Relaxed surfaces of VMo2B4 (Immm)

Miller indices refer to the conventional cell with roughly a = 3.1 Å, b = 13.7 Å, c = 3.0 Å. A slab's termination, or an adsorbate's site, needn't be the most stable one. Unless it was free, the lattice is the bulk crystal's, which may come from another functional.

A (121) slab (24 B, 12 Mo and 6 V atoms), relaxed in r2SCAN:
42
Lattice="4.3389 0 0 -0.0368 7.2073 0 0 0 25.9164" pbc="T T F"
B 2.065 6.64 7.347
B 3.143 2.429 7.593
Mo 4.259 6.045 7.674
B 3.183 0.761 7.772
V 1.039 1.604 7.94
B 4.291 3.629 7.985
Mo 2.113 4.335 8.073
B 4.22 0.263 9.338
B 0.952 3.103 9.569
Mo 2.038 6.755 9.623
V 3.127 2.278 9.913
B 0.951 1.472 10.123
Mo 4.213 5.025 10.064
B 2.046 4.307 10.312
B 2.023 0.909 11.44
Mo 4.197 0.188 11.65
B 3.09 3.758 11.657
V 0.927 2.949 11.923
B 3.089 2.122 12.189
Mo 1.997 5.688 12.183
B 4.161 4.974 12.409
B 4.149 1.555 13.507
Mo 1.974 0.841 13.733
B 0.883 4.407 13.727
V 3.044 3.579 13.993
B 0.881 2.771 14.259
Mo 4.113 6.34 14.266
B 1.948 5.62 14.476
B 1.925 2.222 15.604
B 3.02 5.056 15.793
Mo 4.097 1.504 15.852
V 0.845 4.251 16.003
B 3.019 3.426 16.347
Mo 1.896 6.981 16.293
B 4.09 6.266 16.578
Mo 1.858 2.194 17.843
B 4.019 2.9 17.931
V 2.932 4.924 17.977
B 0.789 5.768 18.144
Mo 4.051 0.483 18.242
B 0.827 4.1 18.323
B 1.869 7.096 18.569

A (150) slab (40 B, 20 Mo and 10 V atoms), relaxed in r2SCAN:
70
Lattice="6.084 0 0 1.5212 10.3475 0 0 0 23.5706" pbc="T T F"
B 1.521 5.067 7.286
B 4.563 5.067 7.286
B 3.042 1.154 7.478
B 6.084 1.154 7.478
B 3.042 5.7 7.473
B 6.084 5.7 7.473
Mo 1.521 7.349 7.666
Mo 4.563 7.349 7.666
B 1.521 1.807 7.832
B 4.563 1.807 7.832
V 3.042 3.461 7.843
V 6.084 3.461 7.843
Mo 3.042 9.861 7.891
Mo 6.084 9.861 7.891
B 1.521 2.845 9.353
B 4.563 2.845 9.353
B 1.521 9.132 9.389
B 4.563 9.132 9.389
Mo 1.521 5.14 9.575
Mo 4.563 5.14 9.575
V 3.042 1.127 9.785
V 6.084 1.127 9.785
Mo 3.042 7.462 9.864
Mo 6.084 7.462 9.864
B 3.042 3.476 10.073
B 6.084 3.476 10.073
B 3.042 9.76 10.095
B 6.084 9.76 10.095
B 1.521 0.512 11.409
B 4.563 0.512 11.409
B 1.521 6.783 11.472
B 4.563 6.783 11.472
Mo 1.521 2.786 11.671
Mo 4.563 2.786 11.671
V 1.521 9.131 11.785
V 4.563 9.131 11.785
Mo 3.042 5.127 11.899
Mo 6.084 5.127 11.899
B 3.042 1.13 12.098
B 6.084 1.13 12.098
B 3.042 7.402 12.161
B 6.084 7.402 12.161
B 1.521 4.438 13.497
B 4.563 4.438 13.497
B 3.042 8.501 13.476
B 6.084 8.501 13.476
Mo 1.521 0.451 13.706
Mo 4.563 0.451 13.706
V 1.521 6.787 13.786
V 4.563 6.787 13.786
Mo 3.042 2.774 13.996
Mo 6.084 2.774 13.996
B 3.042 5.069 14.217
B 6.084 5.069 14.217
B 1.521 9.129 14.182
B 4.563 9.129 14.182
V 1.521 4.453 15.728
V 4.563 4.453 15.728
B 3.042 6.107 15.738
B 6.084 6.107 15.738
Mo 3.042 8.4 15.68
Mo 6.084 8.4 15.68
Mo 3.042 0.565 15.904
Mo 6.084 0.565 15.904
B 1.521 2.214 16.097
B 4.563 2.214 16.097
B 1.521 6.76 16.093
B 4.563 6.76 16.093
B 3.042 2.846 16.285
B 6.084 2.846 16.285

A (101) slab (48 B, 24 Mo and 12 V atoms), relaxed in r2SCAN:
84
Lattice="4.3391 0 0 0 13.7462 0 0 0 27.595" pbc="T T F"
B 3.277 6.054 7.357
B 3.277 7.692 7.357
V 1.13 6.873 7.525
B 0.051 4.978 8.045
B 0.051 8.768 8.045
B 2.163 1.958 8.37
Mo 2.203 4.377 8.396
Mo 2.203 9.37 8.396
B 2.163 11.788 8.37
Mo 0.027 2.634 8.508
Mo 0.027 11.112 8.508
B 3.234 0.859 9.247
B 3.234 12.887 9.247
V 1.107 0 9.517
B 1.061 6.01 9.486
B 1.061 7.736 9.486
V 3.253 6.873 9.569
B 4.288 1.755 10.513
Mo 4.317 4.315 10.5
B 2.155 5.067 10.524
B 2.155 8.679 10.524
Mo 4.317 9.431 10.5
B 4.288 11.991 10.513
Mo 2.149 2.538 10.58
Mo 2.149 11.208 10.58
V 3.19 0 11.609
B 1.031 0.856 11.604
B 3.199 6.009 11.643
V 1.031 6.873 11.643
B 3.199 7.737 11.643
B 1.031 12.891 11.604
B 2.094 1.783 12.707
Mo 4.271 2.538 12.699
Mo 2.104 4.33 12.719
B 4.272 5.075 12.715
B 4.272 8.672 12.715
Mo 2.104 9.416 12.719
Mo 4.271 11.208 12.699
B 2.094 11.964 12.707
V 1.006 0 13.779
B 3.163 0.858 13.781
B 0.992 6.015 13.814
V 3.149 6.873 13.816
B 0.992 7.732 13.814
B 3.163 12.888 13.781
B 4.223 1.799 14.88
Mo 2.051 2.543 14.876
Mo 4.223 4.335 14.896
B 2.061 5.09 14.888
B 2.061 8.656 14.888
Mo 4.223 9.411 14.896
Mo 2.051 11.203 14.876
B 4.223 11.948 14.88
V 3.124 0 15.952
B 0.956 0.864 15.952
B 3.124 6.018 15.991
V 0.965 6.873 15.986
B 3.124 7.729 15.991
B 0.956 12.882 15.952
Mo 2.006 4.335 17.015
Mo 2.006 9.412 17.015
B 2 1.806 17.071
Mo 4.177 2.558 17.095
B 4.207 5.118 17.082
B 4.207 8.628 17.082
Mo 4.177 11.188 17.095
B 2 11.94 17.071
V 0.902 0 18.026
B 3.094 0.863 18.109
V 3.048 6.873 18.077
B 3.094 12.883 18.109
B 0.921 6.014 18.348
B 0.921 7.732 18.348
Mo 4.128 4.239 19.087
Mo 4.128 9.507 19.087
Mo 1.952 2.496 19.198
B 1.992 4.915 19.225
B 1.992 8.831 19.225
Mo 1.952 11.25 19.198
B 4.104 1.895 19.55
B 4.104 11.851 19.55
V 3.025 0 20.07
B 0.878 0.819 20.238
B 0.878 12.927 20.238

A (010) slab (16 B, 8 Mo and 4 V atoms), relaxed in r2SCAN:
28
Lattice="4.3389 0 0 -0.0736 4.3384 0 0 0 26.5305" pbc="T T F"
Mo 0 0 7.404
Mo 2.133 2.169 7.404
B 2.169 0 7.982
B -0.037 2.169 7.982
B 3.236 1.085 8.951
B 1.03 3.254 8.951
V 1.066 1.085 9.849
V 3.199 3.254 9.849
B 3.236 1.085 10.681
B 1.03 3.254 10.681
B 2.169 0 11.613
B -0.037 2.169 11.613
Mo 0 0 12.377
Mo 2.133 2.169 12.377
Mo 2.169 0 14.154
Mo -0.037 2.169 14.154
B 0 0 14.918
B 2.133 2.169 14.918
B 1.066 1.085 15.85
B 3.199 3.254 15.85
V 3.236 1.085 16.681
V 1.03 3.254 16.681
B 1.066 1.085 17.579
B 3.199 3.254 17.579
B 0 0 18.549
B 2.133 2.169 18.549
Mo 2.169 0 19.126
Mo -0.037 2.169 19.126
